Relaxed crystal structures

Sr3Be2O5 (P21/c), relaxed in r2SCAN+rVV10:
{"group": "P2_1/c", "cell": {"a": 3.677, "b": 9.579, "c": 7.851, "beta": 98.48}, "sites": [["Sr", "2a", 0, 0, 0], ["Sr", "4e", 0.4372, 0.1806, 0.6545], ["Be", "4e", 0.13, 0.6067, 0.1451], ["O", "2c", 0, 0, 0.5], ["O", "4e", 0.0089, 0.7393, 0.6212], ["O", "4e", 0.4257, 0.5603, 0.2949]]}
